Relaxed point defects in Bi3SbTe6 (P21/m)

Each is one defect in a periodic cell, named by the atoms that it adds and removes. Nearby atoms may have rearranged, and its site needn't be the most stable one. Unless it was free, the lattice is the bulk crystal's, which may come from another functional.

La in place of one Sb atom (Bi18LaSb5Te36), relaxed in r2SCAN+rVV10:
60
Lattice="13.0187 0 -0.0185 0 13.0211 0 -4.3224 0 12.6018" pbc="T T T"
Sb 10.673 5.482 0.324
Sb 10.622 9.838 0.328
Te 4.703 5.422 0.92
Te 4.701 9.759 0.905
Te 4.712 1.09 0.963
Te 12.235 3.331 1.44
Te 12.254 7.642 1.497
Te 12.221 11.922 1.465
Bi 6.938 7.586 1.718
Bi 6.99 3.179 1.804
Bi 6.976 12.002 1.807
Te 9.02 1.074 2.421
Te 8.968 5.429 2.623
Te 8.945 9.755 2.64
Te 1.971 1.121 3.339
Te 2.083 5.471 3.382
Te 2.082 9.783 3.39
Bi -0.868 1.143 4.199
Bi -0.757 5.449 4.172
Bi -0.759 9.83 4.187
Te 5.661 3.241 4.891
Te 5.647 7.599 4.939
Te 5.653 11.94 4.881
Bi 2.625 3.256 5.557
Bi 2.588 7.617 5.603
Bi 2.625 11.977 5.557
Te -0.484 7.635 6.22
Te -0.451 11.984 6.246
Te 9.093 1.048 6.293
Te -0.452 3.292 6.251
Te 9.057 5.375 6.331
Te 9.075 9.775 6.344
Bi 6.04 1.084 7.085
Bi 5.999 5.457 7.096
Bi 6.011 9.734 7.087
Te 3.029 1.107 7.8
Te 2.984 5.43 7.794
Te 3.003 9.813 7.795
Bi 9.54 3.191 8.329
Bi 9.483 7.556 8.336
Bi 9.561 11.919 8.352
Te 6.735 3.224 9.347
Te 6.686 7.587 9.293
Te 6.756 11.948 9.384
Te -0.273 7.562 9.909
Te -0.28 3.244 9.975
Te -0.273 11.934 9.964
Bi 1.734 5.433 10.818
Bi 1.722 9.715 10.797
Bi 1.721 1.086 10.859
Te -3.424 1.064 11.119
Te -3.48 5.413 11.097
Te -3.487 9.7 11.097
Te 3.915 3.266 11.656
Te 3.906 7.587 11.654
Te 3.919 11.902 11.653
La 6.376 1.068 12.082
Sb -1.824 7.505 12.316
Sb -1.859 11.773 12.344
Sb -1.873 3.245 12.364

La in place of one Sb atom (Bi18LaSb5Te36, charge +2), relaxed in r2SCAN+rVV10:
60
Lattice="13.0187 0 -0.0185 0 13.0211 0 -4.3224 0 12.6018" pbc="T T T"
Sb 10.339 5.626 0.253
Sb 10.731 9.873 0.299
Te 4.746 1.155 0.931
Te 4.728 5.496 0.962
Te 4.865 9.988 1.018
Te 12.294 11.967 1.432
Te 11.703 3.149 1.537
Te 12.184 7.608 1.501
Bi 6.939 3.342 1.745
Bi 6.944 11.97 1.72
Bi 6.956 7.74 1.79
Te 9.485 1.607 2.343
Te 9.001 9.878 2.626
Te 8.868 5.57 2.68
Te 1.937 5.36 3.324
Te 2.007 1.03 3.372
Te 2.099 9.708 3.354
Bi -0.718 9.735 4.203
Bi -0.847 5.399 4.31
Bi -0.787 0.939 4.379
Te 5.663 3.217 4.854
Te 5.651 7.531 4.928
Te 5.684 11.865 4.868
Bi 2.642 3.192 5.52
Bi 2.685 11.892 5.546
Bi 2.586 7.531 5.556
Te 9.105 0.967 6.189
Te -0.417 3.205 6.321
Te 9.059 5.355 6.317
Te -0.457 7.581 6.28
Te 9.074 9.66 6.354
Te -0.373 11.805 6.368
Bi 6.051 1.038 7.029
Bi 5.975 5.399 7.093
Bi 6.009 9.655 7.081
Te 3.056 1.039 7.764
Te 2.98 5.377 7.787
Te 2.985 9.693 7.785
Bi 9.609 3.112 8.201
Bi 9.58 11.864 8.272
Bi 9.451 7.48 8.387
Te 6.814 3.177 9.3
Te 6.654 7.515 9.31
Te 6.773 11.888 9.302
Te -0.236 3.356 9.966
Te -0.33 7.657 10.041
Te -0.314 12.012 10.025
Bi 1.658 9.819 10.734
Bi 1.747 1.129 10.816
Bi 1.77 5.543 10.817
Te -3.366 1.126 11.111
Te -3.579 9.722 11.081
Te -3.543 5.345 11.246
Te 3.941 3.348 11.609
Te 3.931 11.95 11.617
Te 3.93 7.687 11.697
La 6.416 1 11.849
Sb -1.665 3.279 12.398
Sb -2.068 7.508 12.381
Sb -2.051 11.857 12.394

La in place of one Sb atom (Bi18LaSb5Te36, charge -2), relaxed in r2SCAN+rVV10:
60
Lattice="13.0187 0 -0.0185 0 13.0211 0 -4.3224 0 12.6018" pbc="T T T"
Sb 10.526 5.253 0.243
Sb 10.793 9.76 0.326
Te 4.729 5.428 0.926
Te 4.739 9.731 0.928
Te 4.64 0.983 0.957
Te 12.295 3.311 1.45
Te 12.266 11.955 1.439
Te 12.46 7.763 1.592
Bi 7.009 7.574 1.746
Bi 6.892 3.123 1.762
Bi 7.047 11.965 1.823
Te 9.015 1.084 2.434
Te 9.006 5.359 2.592
Te 9.034 9.734 2.64
Te 1.938 1.137 3.375
Te 2.128 5.502 3.402
Te 2.247 9.868 3.471
Bi -0.76 5.478 4.042
Bi -0.633 9.79 4.012
Bi -0.924 1.119 4.198
Te 5.586 3.186 4.828
Te 5.627 7.596 4.938
Te 5.624 11.952 4.906
Bi 2.573 3.276 5.591
Bi 2.557 7.636 5.646
Bi 2.566 12.032 5.646
Te -0.53 7.648 6.124
Te -0.522 3.353 6.186
Te -0.48 12.008 6.246
Te 9.098 1.049 6.347
Te 9.014 5.36 6.326
Te 9.062 9.8 6.404
Bi 6.036 1.096 7.082
Bi 6.004 5.434 7.052
Bi 6.001 9.754 7.078
Te 2.964 5.457 7.81
Te 2.988 9.842 7.83
Te 3.047 1.19 7.892
Bi 9.557 3.259 8.337
Bi 9.57 11.949 8.422
Bi 9.384 7.632 8.456
Te 6.563 7.528 9.253
Te 6.752 3.223 9.367
Te 6.745 11.962 9.402
Te -0.27 7.585 9.894
Te -0.233 3.241 9.955
Te -0.268 11.947 9.991
Bi 1.721 5.472 10.823
Bi 1.708 9.739 10.815
Bi 1.804 1.133 10.929
Te -3.591 9.581 10.975
Te -3.376 1.073 11.133
Te -3.471 5.4 11.113
Te 3.98 3.311 11.698
Te 3.916 7.599 11.668
Te 3.95 11.917 11.675
La 6.418 1.106 12.112
Sb -1.825 3.302 12.328
Sb -1.914 7.61 12.284
Sb -1.699 11.946 12.404

La in place of one Sb atom (Bi18LaSb5Te36, charge -1, atomic moments summing to 0.6 μB), relaxed in r2SCAN+rVV10:
60
Lattice="13.0187 0 -0.0185 0 13.0211 0 -4.3224 0 12.6018" pbc="T T T"
Sb 10.562 5.338 0.293
Sb 10.747 9.795 0.32
Te 4.727 5.42 0.938
Te 4.734 9.749 0.912
Te 4.686 1.038 0.956
Te 12.256 3.316 1.447
Te 12.326 7.671 1.533
Te 12.272 11.941 1.455
Bi 6.973 7.592 1.74
Bi 6.95 3.161 1.811
Bi 7.022 11.978 1.81
Te 9.028 1.077 2.424
Te 8.975 5.391 2.638
Te 9.005 9.748 2.63
Te 1.95 1.134 3.355
Te 2.101 5.484 3.392
Te 2.182 9.818 3.421
Bi -0.758 5.456 4.123
Bi -0.688 9.781 4.053
Bi -0.906 1.126 4.198
Te 5.627 3.233 4.879
Te 5.63 11.963 4.898
Te 5.633 7.603 4.953
Bi 2.596 3.274 5.571
Bi 2.565 7.629 5.631
Bi 2.584 12.005 5.593
Te -0.483 3.319 6.227
Te -0.516 7.649 6.166
Te -0.485 11.967 6.214
Te 9.085 1.077 6.314
Te 9.041 5.402 6.359
Te 9.058 9.797 6.37
Bi 6.032 1.1 7.097
Bi 6.001 5.464 7.101
Bi 6 9.758 7.081
Te 3.028 1.153 7.844
Te 2.968 5.446 7.811
Te 2.981 9.83 7.806
Bi 9.556 3.249 8.34
Bi 9.428 7.632 8.423
Bi 9.567 11.956 8.362
Te 6.622 7.584 9.298
Te 6.752 3.229 9.373
Te 6.764 11.963 9.396
Te -0.268 7.569 9.912
Te -0.246 3.243 9.966
Te -0.242 11.954 9.956
Bi 1.733 5.458 10.833
Bi 1.725 9.72 10.802
Bi 1.781 1.105 10.88
Te -3.379 1.069 11.125
Te -3.477 5.405 11.109
Te -3.5 9.672 11.053
Te 3.962 3.302 11.694
Te 3.914 7.593 11.672
Te 3.94 11.908 11.66
La 6.408 1.081 12.094
Sb -1.825 3.278 12.347
Sb -1.881 7.561 12.303
Sb -1.737 11.885 12.365

La in place of one Sb atom (Bi18LaSb5Te36, charge +2), relaxed in HSE06:
60
Lattice="13.0187 0 -0.0185 0 13.0211 0 -4.3224 0 12.6018" pbc="T T T"
Sb 10.334 5.658 0.295
Sb 10.715 9.861 0.362
Te 4.774 1.168 0.902
Te 4.748 5.481 0.919
Te 4.878 9.988 0.987
Te 12.273 11.949 1.427
Te 11.655 3.191 1.51
Te 12.166 7.613 1.487
Bi 6.959 3.349 1.722
Bi 6.931 11.95 1.696
Bi 6.961 7.732 1.779
Te 9.517 1.659 2.333
Te 8.982 9.866 2.617
Te 8.864 5.573 2.674
Te 2.031 1.022 3.403
Te 1.96 5.372 3.361
Te 2.097 9.699 3.382
Bi -0.692 9.74 4.213
Bi -0.799 5.392 4.315
Bi -0.741 0.948 4.364
Te 5.65 3.212 4.885
Te 5.674 11.849 4.901
Te 5.646 7.528 4.973
Bi 2.648 3.189 5.529
Bi 2.594 7.531 5.569
Bi 2.693 11.884 5.554
Te 9.099 0.964 6.228
Te -0.416 3.198 6.301
Te 9.05 5.346 6.341
Te -0.445 7.581 6.257
Te -0.373 11.815 6.337
Te 9.056 9.657 6.38
Bi 6.031 1.03 7.028
Bi 5.958 5.389 7.098
Bi 5.983 9.649 7.094
Te 3.06 1.038 7.733
Te 2.986 5.37 7.761
Te 2.98 9.691 7.762
Bi 9.57 3.107 8.202
Bi 9.539 11.861 8.271
Bi 9.42 7.48 8.376
Te 6.819 3.146 9.302
Te 6.656 7.511 9.289
Te 6.775 11.9 9.312
Te -0.23 3.342 9.955
Te -0.316 12.013 10.034
Te -0.31 7.658 10.053
Bi 1.645 9.828 10.747
Bi 1.744 1.136 10.831
Bi 1.762 5.534 10.826
Te -3.355 1.118 11.103
Te -3.572 9.722 11.083
Te -3.506 5.364 11.256
Te 3.933 3.347 11.629
Te 3.925 11.961 11.641
Te 3.911 7.681 11.722
La 6.422 1.004 11.864
Sb -1.665 3.281 12.339
Sb -2.045 7.535 12.325
Sb -2.059 11.857 12.33

La in place of one Sb atom (Bi18LaSb5Te36), relaxed in HSE06:
60
Lattice="13.0187 0 -0.0185 0 13.0211 0 -4.3224 0 12.6018" pbc="T T T"
Sb 10.672 5.485 0.381
Sb 10.623 9.811 0.393
Te 4.739 1.089 0.927
Te 4.712 5.426 0.882
Te 4.709 9.769 0.865
Te 12.226 3.354 1.427
Te 12.244 7.635 1.489
Te 12.208 11.887 1.459
Bi 6.933 7.583 1.704
Bi 7.007 3.161 1.789
Bi 6.998 12.018 1.79
Te 9.032 1.077 2.403
Te 8.953 5.436 2.615
Te 8.928 9.756 2.638
Te 1.979 1.124 3.354
Te 2.088 5.477 3.401
Te 2.088 9.78 3.409
Bi -0.825 1.144 4.193
Bi -0.724 5.448 4.175
Bi -0.725 9.833 4.193
Te 5.651 3.239 4.93
Te 5.647 11.941 4.924
Te 5.642 7.599 4.984
Bi 2.632 3.261 5.557
Bi 2.594 7.62 5.599
Bi 2.632 11.978 5.554
Te -0.451 3.286 6.216
Te -0.468 7.635 6.198
Te -0.451 11.994 6.214
Te 9.083 1.049 6.337
Te 9.047 5.368 6.364
Te 9.062 9.78 6.374
Bi 6.019 1.083 7.095
Bi 5.981 5.452 7.107
Bi 5.989 9.738 7.101
Te 3.026 1.11 7.763
Te 2.986 5.432 7.76
Te 3.001 9.814 7.762
Bi 9.494 3.191 8.338
Bi 9.45 7.558 8.331
Bi 9.507 11.923 8.358
Te 6.69 7.583 9.28
Te 6.733 3.205 9.36
Te 6.748 11.968 9.394
Te -0.248 7.564 9.909
Te -0.278 3.228 9.976
Te -0.265 11.939 9.963
Bi 1.725 5.434 10.827
Bi 1.718 9.719 10.809
Bi 1.724 1.085 10.868
Te -3.419 1.067 11.126
Te -3.459 5.415 11.103
Te -3.465 9.695 11.102
Te 3.91 3.258 11.68
Te 3.875 7.587 11.671
Te 3.923 11.91 11.681
La 6.382 1.065 12.099
Sb -1.873 3.25 12.302
Sb -1.815 7.508 12.254
Sb -1.853 11.77 12.283

La in place of one Sb atom (Bi18LaSb5Te36, charge -1, atomic moments summing to 0.6 μB), relaxed in HSE06:
60
Lattice="13.0187 0 -0.0185 0 13.0211 0 -4.3224 0 12.6018" pbc="T T T"
Sb 10.566 5.337 0.359
Sb 10.732 9.78 0.39
Te 4.698 1.023 0.913
Te 4.745 5.42 0.9
Te 4.735 9.764 0.873
Te 12.248 3.328 1.44
Te 12.303 7.673 1.529
Te 12.255 11.917 1.45
Bi 6.957 7.586 1.719
Bi 6.952 3.13 1.795
Bi 7.04 11.993 1.793
Te 9.033 1.078 2.402
Te 8.943 5.388 2.627
Te 8.986 9.749 2.62
Te 1.964 1.138 3.37
Te 2.095 5.487 3.41
Te 2.181 9.812 3.433
Bi -0.733 5.451 4.141
Bi -0.661 9.775 4.062
Bi -0.855 1.123 4.193
Te 5.622 3.227 4.914
Te 5.628 11.958 4.937
Te 5.633 7.607 4.996
Bi 2.609 3.275 5.572
Bi 2.576 7.629 5.627
Bi 2.591 11.996 5.584
Te -0.493 7.644 6.15
Te -0.479 3.304 6.198
Te -0.479 11.974 6.177
Te 9.084 1.074 6.357
Te 9.029 5.391 6.396
Te 9.048 9.805 6.411
Bi 6.018 1.099 7.101
Bi 5.988 5.465 7.11
Bi 5.981 9.762 7.094
Te 3.034 1.144 7.807
Te 2.976 5.449 7.775
Te 2.984 9.829 7.774
Bi 9.508 3.245 8.346
Bi 9.398 7.639 8.425
Bi 9.526 11.961 8.373
Te 6.622 7.581 9.278
Te 6.746 3.213 9.384
Te 6.764 11.98 9.407
Te -0.245 7.57 9.914
Te -0.239 3.234 9.97
Te -0.227 11.98 9.956
Bi 1.728 5.461 10.841
Bi 1.715 9.73 10.814
Bi 1.791 1.114 10.894
Te -3.473 9.645 11.05
Te -3.376 1.085 11.136
Te -3.453 5.411 11.109
Te 3.982 3.307 11.733
Te 3.888 7.596 11.688
Te 3.939 11.922 11.682
La 6.413 1.079 12.113
Sb -1.874 7.567 12.234
Sb -1.837 3.291 12.283
Sb -1.746 11.906 12.298

La in place of one Sb atom (Bi18LaSb5Te36, charge -2), relaxed in HSE06:
60
Lattice="13.0187 0 -0.0185 0 13.0211 0 -4.3224 0 12.6018" pbc="T T T"
Sb 10.514 5.211 0.288
Sb 10.8 9.753 0.398
Te 4.626 0.957 0.906
Te 4.752 5.418 0.896
Te 4.742 9.745 0.892
Te 12.297 3.309 1.437
Te 12.259 11.936 1.439
Te -0.556 7.791 1.624
Bi 6.902 3.083 1.734
Bi 6.996 7.564 1.718
Bi 7.076 11.98 1.804
Te 9.029 1.086 2.41
Te 8.976 5.346 2.573
Te 9.017 9.731 2.621
Te 1.947 1.143 3.391
Te 2.118 5.506 3.415
Te 2.251 9.869 3.488
Bi -0.604 9.776 4.011
Bi -0.736 5.472 4.054
Bi -0.877 1.122 4.202
Te 5.584 3.181 4.863
Te 5.619 11.95 4.944
Te 5.629 7.608 4.984
Bi 2.586 3.28 5.59
Bi 2.568 7.634 5.645
Bi 2.565 12.024 5.642
Te -0.503 7.641 6.105
Te -0.517 3.342 6.158
Te -0.477 12.021 6.214
Te 9.096 1.044 6.382
Te 9.007 5.347 6.363
Te 9.051 9.812 6.439
Bi 6.018 1.095 7.089
Bi 5.997 5.44 7.061
Bi 5.979 9.764 7.089
Te 2.971 5.458 7.779
Te 2.986 9.839 7.798
Te 3.053 1.193 7.863
Bi 9.516 3.251 8.333
Bi 9.532 11.95 8.423
Bi 9.35 7.648 8.465
Te 6.556 7.525 9.232
Te 6.754 3.208 9.38
Te 6.755 11.977 9.419
Te -0.254 7.584 9.904
Te -0.235 3.233 9.964
Te -0.259 11.977 9.998
Bi 1.707 5.478 10.832
Bi 1.691 9.751 10.829
Bi 1.817 1.152 10.954
Te -3.589 9.528 10.975
Te -3.371 1.099 11.144
Te -3.468 5.404 11.112
Te 4.014 3.325 11.734
Te 3.886 7.6 11.674
Te 3.947 11.933 11.691
La 6.428 1.104 12.132
Sb -1.92 7.596 12.217
Sb -1.846 3.313 12.267
Sb -1.692 11.99 12.356
